Relaxed structures: Fm-3m Pt(111) on P63/mmc ZrNi3(10-10)

13 cells of Pt(111) on 4 of ZrNi3(10-10), with [13-4] along [1-216]; the film is strained by +4.6% and −1.9% in the plane and −1.7% along its normal. The learned potential PET-MAD placed the film on the substrate, for up to three pairs of terminations. DFT then relaxed up to 6 Å on each side of the interface, with the rest of the substrate held and the rest of the film rigid, and the same atoms of each slab alone.

The interface (Ni72Pt78Zr24), relaxed in r2SCAN+rVV10:
174
Lattice="8.5268 5.2483 0 -8.5268 5.2483 0 0 0 38.4" pbc="T T F"
Ni 1.067 1.227 6.637
Ni -3.198 4.02 6.638
Ni 1.065 4.02 6.638
Ni 5.329 4.02 6.638
Ni -3.197 6.475 6.637
Ni 1.067 6.475 6.637
Ni 5.33 6.475 6.637
Ni 1.065 9.268 6.638
Ni -5.331 5.249 7.246
Ni -1.067 5.249 7.246
Ni 3.196 5.249 7.246
Ni 7.46 5.249 7.246
Zr -1.065 2.625 7.342
Zr 3.199 2.625 7.342
Zr -1.065 7.873 7.342
Zr 3.199 7.873 7.342
Zr -7.462 5.248 8.835
Zr -3.198 5.248 8.835
Zr 1.065 5.248 8.835
Zr 5.329 5.248 8.835
Ni -3.198 2.625 8.967
Ni 1.066 2.625 8.967
Ni -3.198 7.873 8.967
Ni 1.066 7.873 8.967
Ni -1.066 1.412 9.669
Ni -5.33 3.836 9.668
Ni -1.066 3.836 9.668
Ni 3.197 3.836 9.668
Ni -5.33 6.66 9.669
Ni -1.066 6.66 9.669
Ni 3.197 6.66 9.669
Ni -1.066 9.085 9.668
Ni 1.066 1.403 11.08
Ni -3.198 3.847 11.081
Ni 1.065 3.847 11.081
Ni 5.329 3.847 11.081
Ni -3.198 6.651 11.08
Ni 1.066 6.651 11.08
Ni 5.329 6.651 11.08
Ni 1.065 9.096 11.081
Ni -1.066 2.624 11.783
Ni 3.198 2.624 11.783
Ni -1.066 7.872 11.783
Ni 3.198 7.872 11.783
Zr -5.329 5.248 11.885
Zr -1.066 5.248 11.885
Zr 3.198 5.248 11.885
Zr 7.461 5.248 11.885
Zr -3.198 2.624 13.4
Zr 1.066 2.624 13.4
Zr -3.198 7.872 13.4
Zr 1.066 7.872 13.4
Ni -7.461 5.248 13.501
Ni -3.198 5.248 13.501
Ni 1.066 5.248 13.501
Ni 5.329 5.248 13.501
Ni -1.072 1.22 14.194
Ni -5.334 4.026 14.195
Ni -1.066 4.042 14.194
Ni 3.205 4.029 14.194
Ni -5.329 6.452 14.194
Ni -1.058 6.469 14.194
Ni 3.2 6.463 14.197
Ni -1.065 9.281 14.194
Ni 1.05 1.218 15.622
Ni 1.084 4.03 15.621
Ni 5.344 4.031 15.625
Ni -3.211 4.051 15.632
Ni -3.182 6.447 15.629
Ni 1.087 6.447 15.633
Ni 5.321 6.458 15.623
Ni 1.053 9.295 15.632
Ni -5.367 5.229 16.338
Ni 3.246 5.235 16.329
Ni -1.028 5.266 16.336
Ni 7.421 5.258 16.321
Zr 3.243 2.59 16.365
Zr -1.111 2.659 16.371
Zr -1.049 7.863 16.376
Zr 3.193 7.876 16.379
Ni 1.067 2.628 17.824
Zr 5.349 5.247 18.041
Ni -3.245 2.724 18.136
Zr 1.271 5.197 18.065
Zr -7.676 5.288 18.061
Zr -3.205 5.26 18.064
Ni -3.139 7.786 18.105
Ni 1.073 7.86 18.07
Ni -5.478 3.886 18.618
Ni -0.962 4.089 18.563
Ni -5.471 6.421 18.556
Ni -0.915 6.6 18.612
Ni 3.268 6.648 18.618
Ni -1.109 9.059 18.624
Ni -1.135 1.723 18.722
Ni 3.29 3.533 18.714
Pt 1.076 2.593 20.296
Pt 5.556 3.837 20.42
Pt 5.115 6.644 20.423
Pt -4.039 4.217 20.581
Pt 2.923 4.954 20.6
Pt -6.65 5.087 20.583
Pt 0.243 5.36 20.596
Pt 7.745 5.533 20.603
Pt -2.33 6.289 20.599
Pt 2.41 7.65 20.65
Pt -1.542 3.273 20.74
Pt -4.822 7.189 20.723
Pt -0.2 8.073 20.65
Pt 0.699 1.044 22.8
Pt 2.589 3.144 22.807
Pt 4.579 5.067 22.806
Pt -1.967 1.701 22.863
Pt 0.001 3.802 22.861
Pt -2.598 4.632 22.884
Pt -5.178 5.487 22.887
Pt 1.912 5.948 22.866
Pt -0.698 6.666 22.936
Pt -3.304 7.509 22.913
Pt 3.97 7.868 22.879
Pt 1.317 8.75 22.881
Pt -1.341 9.431 22.865
Pt 2.212 1.479 25.051
Pt -0.42 2.239 25.073
Pt -3.034 3.038 25.083
Pt 4.147 3.487 25.089
Pt -5.657 3.888 25.09
Pt 1.533 4.285 25.064
Pt -1.076 5.069 25.111
Pt 6.122 5.461 25.088
Pt -3.685 5.881 25.114
Pt 3.508 6.288 25.085
Pt 0.895 7.128 25.103
Pt -1.742 7.922 25.12
Pt 0.235 9.958 25.085
Pt -0.832 0.675 27.287
Pt 1.135 2.694 27.287
Pt -1.488 3.501 27.287
Pt 5.727 3.905 27.287
Pt -4.112 4.309 27.287
Pt 3.103 4.713 27.287
Pt -6.735 5.116 27.287
Pt 0.48 5.52 27.287
Pt -2.144 6.327 27.287
Pt 5.071 6.731 27.287
Pt -4.768 7.135 27.287
Pt 2.447 7.539 27.287
Pt -0.176 8.346 27.287
Pt 0.742 1.107 29.492
Pt -1.882 1.915 29.492
Pt 2.709 3.126 29.492
Pt 0.086 3.934 29.492
Pt -2.538 4.741 29.492
Pt 4.677 5.145 29.492
Pt -5.162 5.548 29.492
Pt 2.053 5.952 29.492
Pt -0.57 6.76 29.492
Pt -3.194 7.567 29.492
Pt 4.021 7.971 29.492
Pt 1.398 8.778 29.492
Pt -1.226 9.586 29.492
Pt 2.325 1.545 31.733
Pt -0.298 2.352 31.733
Pt -2.922 3.16 31.733
Pt 4.293 3.563 31.733
Pt -5.545 3.967 31.733
Pt 1.67 4.371 31.733
Pt -0.954 5.178 31.733
Pt 6.261 5.582 31.733
Pt -3.578 5.986 31.733
Pt 3.637 6.389 31.733
Pt 1.014 7.197 31.733
Pt -1.61 8.004 31.733
Pt 0.358 10.023 31.733

The strained slab of Fm-3m Pt(111) alone (Pt78), relaxed in r2SCAN+rVV10:
78
Lattice="8.5268 5.2483 0 -8.5268 5.2483 0 0 0 25.6" pbc="T T F"
Pt -0.913 0.564 7.279
Pt 1.055 2.583 7.279
Pt -1.569 3.388 7.278
Pt 5.646 3.793 7.279
Pt -4.193 4.194 7.279
Pt 3.022 4.601 7.279
Pt -6.817 5 7.279
Pt 0.398 5.407 7.278
Pt -2.226 6.212 7.279
Pt 4.99 6.618 7.278
Pt -4.849 7.021 7.279
Pt 2.366 7.425 7.278
Pt -0.259 8.23 7.279
Pt 0.66 0.991 9.524
Pt -1.965 1.798 9.525
Pt 2.627 3.009 9.524
Pt 0.003 3.816 9.525
Pt -2.621 4.623 9.525
Pt 4.595 5.027 9.525
Pt -5.244 5.431 9.524
Pt 1.97 5.834 9.525
Pt -0.653 6.642 9.525
Pt -3.276 7.45 9.524
Pt 3.938 7.852 9.525
Pt 1.315 8.66 9.525
Pt -1.308 9.469 9.524
Pt 2.225 1.428 11.718
Pt -0.399 2.236 11.719
Pt -3.023 3.043 11.719
Pt 4.192 3.447 11.719
Pt -5.646 3.851 11.719
Pt 1.568 4.254 11.719
Pt -1.055 5.062 11.719
Pt 6.16 5.465 11.719
Pt -3.678 5.87 11.718
Pt 3.536 6.273 11.719
Pt 0.913 7.081 11.719
Pt -1.711 7.889 11.719
Pt 0.257 9.907 11.719
Pt -0.803 0.652 13.906
Pt 1.165 2.67 13.906
Pt -1.459 3.478 13.906
Pt 5.756 3.881 13.906
Pt -4.083 4.285 13.906
Pt 3.132 4.689 13.906
Pt -6.706 5.092 13.906
Pt 0.509 5.496 13.906
Pt -2.115 6.304 13.906
Pt 5.1 6.707 13.906
Pt -4.739 7.111 13.906
Pt 2.476 7.515 13.906
Pt -0.147 8.322 13.906
Pt 0.771 1.084 16.111
Pt -1.853 1.891 16.111
Pt 2.739 3.102 16.111
Pt 0.115 3.91 16.111
Pt -2.509 4.717 16.111
Pt 4.706 5.121 16.111
Pt -5.132 5.525 16.111
Pt 2.083 5.928 16.111
Pt -0.541 6.736 16.111
Pt -3.165 7.543 16.111
Pt 4.05 7.947 16.111
Pt 1.427 8.754 16.111
Pt -1.197 9.562 16.111
Pt 2.355 1.521 18.352
Pt -0.269 2.329 18.352
Pt -2.893 3.136 18.352
Pt 4.322 3.54 18.352
Pt -5.516 3.943 18.352
Pt 1.699 4.347 18.352
Pt -0.925 5.155 18.352
Pt 6.29 5.558 18.352
Pt -3.549 5.962 18.352
Pt 3.666 6.366 18.352
Pt 1.043 7.173 18.352
Pt -1.581 7.981 18.352
Pt 0.387 9.999 18.352

The interface (Ni72Pt78Zr24), relaxed in r2SCAN+rVV10:
174
Lattice="8.5268 5.2483 0 -8.5268 5.2483 0 0 0 38.4" pbc="T T F"
Zr -3.195 2.626 6.604
Zr 1.069 2.626 6.604
Zr -3.195 7.874 6.604
Zr 1.069 7.874 6.604
Ni -7.461 5.249 6.768
Ni -3.198 5.249 6.768
Ni 1.065 5.249 6.768
Ni 5.329 5.248 6.768
Ni -1.063 1.201 7.318
Ni -5.329 4.05 7.319
Ni -1.065 4.05 7.319
Ni 3.198 4.05 7.319
Ni -5.327 6.449 7.318
Ni -1.064 6.449 7.318
Ni 3.2 6.449 7.318
Ni -1.065 9.299 7.319
Ni 1.068 1.252 8.788
Ni -3.196 3.999 8.787
Ni 1.068 3.999 8.787
Ni 5.331 3.999 8.787
Ni -3.195 6.501 8.788
Ni 1.068 6.501 8.788
Ni 5.332 6.501 8.788
Ni 1.068 9.248 8.787
Zr -1.064 2.626 9.518
Zr 3.199 2.626 9.518
Ni -5.329 5.25 9.491
Ni -1.065 5.25 9.491
Ni 3.198 5.25 9.491
Ni 7.461 5.25 9.491
Zr -1.064 7.874 9.518
Zr 3.199 7.874 9.518
Zr -7.46 5.248 11.097
Zr -3.197 5.248 11.097
Zr 1.066 5.248 11.097
Zr 5.33 5.248 11.097
Ni -3.197 2.625 11.174
Ni 1.066 2.625 11.174
Ni -3.197 7.873 11.174
Ni 1.066 7.873 11.174
Ni -1.066 1.4 11.88
Ni -5.329 3.848 11.88
Ni -1.066 3.848 11.88
Ni 3.198 3.848 11.88
Ni -5.329 6.648 11.88
Ni -1.066 6.648 11.88
Ni 3.198 6.648 11.88
Ni -1.066 9.097 11.88
Ni 1.066 1.4 13.294
Ni -3.198 3.848 13.294
Ni 1.066 3.848 13.294
Ni 5.329 3.848 13.294
Ni -3.198 6.648 13.294
Ni 1.066 6.648 13.294
Ni 5.329 6.648 13.294
Ni 1.066 9.097 13.294
Ni -1.073 2.63 14
Ni 3.209 2.619 14.001
Ni -1.066 7.874 14.003
Ni 3.2 7.87 14.003
Zr -5.321 5.249 14.082
Zr 3.204 5.238 14.082
Zr -1.071 5.253 14.088
Zr 7.456 5.253 14.082
Zr 1.072 2.626 15.622
Zr 1.065 7.871 15.648
Zr -3.198 2.642 15.652
Ni 1.078 5.244 15.683
Ni 5.335 5.239 15.708
Ni -7.469 5.253 15.675
Zr -3.185 7.856 15.66
Ni -3.191 5.255 15.76
Ni -1.077 1.252 16.397
Ni -5.331 4.033 16.365
Ni 3.224 3.982 16.413
Ni -1.064 4.057 16.398
Ni 3.209 6.396 16.393
Ni -5.323 6.452 16.405
Ni -1.053 6.479 16.398
Ni -1.067 9.329 16.416
Ni 1.001 1.204 17.788
Ni 1.148 4.04 17.796
Ni 1.119 6.405 17.844
Ni 5.351 6.442 17.819
Ni 1.027 9.332 17.829
Ni 5.34 4.016 17.855
Ni -3.225 4.089 17.936
Ni -3.159 6.449 17.95
Ni -5.499 5.191 18.48
Ni -0.889 5.304 18.499
Zr 3.166 7.819 18.48
Zr 3.178 2.497 18.642
Zr -1.079 2.738 18.586
Ni 3.277 5.138 18.57
Ni 7.443 5.355 18.567
Zr -1 7.932 18.574
Pt 5.406 5.322 20.162
Pt 1.491 1.178 20.354
Pt -3.537 2.839 20.367
Pt 0.705 3.947 20.357
Pt -2.873 7.657 20.417
Pt 0.197 6.672 20.544
Pt 1.987 8.994 20.517
Pt -1.863 4.885 20.647
Pt -4.432 5.535 20.597
Pt 2.805 6.343 20.688
Pt 3.361 3.747 20.847
Pt -0.62 9.504 20.756
Pt -1.074 1.693 20.898
Pt -4.905 4.04 22.83
Pt -5.572 6.941 22.752
Pt 0.411 2.476 22.9
Pt -2.251 3.208 22.872
Pt 4.92 3.616 22.948
Pt -7.541 4.911 22.89
Pt -0.351 5.253 22.88
Pt -2.994 6.052 22.864
Pt 4.317 6.51 22.863
Pt 1.624 7.38 22.88
Pt -1.023 7.976 22.89
Pt 2.242 4.604 23
Pt 6.818 5.49 23
Pt -0.09 0.872 25.128
Pt 1.903 2.875 25.107
Pt -0.73 3.684 25.126
Pt -3.373 4.46 25.091
Pt 3.856 4.917 25.146
Pt -5.986 5.314 25.08
Pt 1.19 5.754 25.136
Pt -1.439 6.485 25.123
Pt 5.815 6.913 25.106
Pt -4.051 7.272 25.113
Pt 3.187 7.745 25.104
Pt 0.552 8.549 25.119
Pt 6.454 4.022 25.172
Pt 1.464 1.291 27.318
Pt -1.16 2.099 27.318
Pt -3.783 2.906 27.318
Pt 3.432 3.31 27.318
Pt 0.808 4.117 27.318
Pt -1.816 4.925 27.318
Pt 5.399 5.329 27.318
Pt -4.439 5.732 27.318
Pt 2.776 6.136 27.318
Pt 0.152 6.943 27.318
Pt -2.472 7.751 27.318
Pt 2.12 8.962 27.318
Pt -0.504 9.769 27.318
Pt 0.414 2.531 29.523
Pt -2.21 3.338 29.523
Pt 5.005 3.742 29.523
Pt -4.833 4.146 29.523
Pt 2.382 4.55 29.523
Pt -7.457 4.953 29.523
Pt -0.242 5.357 29.523
Pt 6.973 5.761 29.523
Pt -2.866 6.164 29.523
Pt 4.349 6.568 29.523
Pt -5.489 6.972 29.523
Pt 1.726 7.376 29.523
Pt -0.898 8.183 29.523
Pt 0.03 0.95 31.764
Pt -2.593 1.757 31.764
Pt 1.998 2.968 31.764
Pt -0.626 3.776 31.764
Pt 6.589 4.179 31.764
Pt -3.249 4.583 31.764
Pt 3.966 4.987 31.764
Pt -5.873 5.391 31.764
Pt 1.342 5.794 31.764
Pt -1.282 6.602 31.764
Pt -3.905 7.409 31.764
Pt 3.31 7.813 31.764
Pt 0.686 8.62 31.764
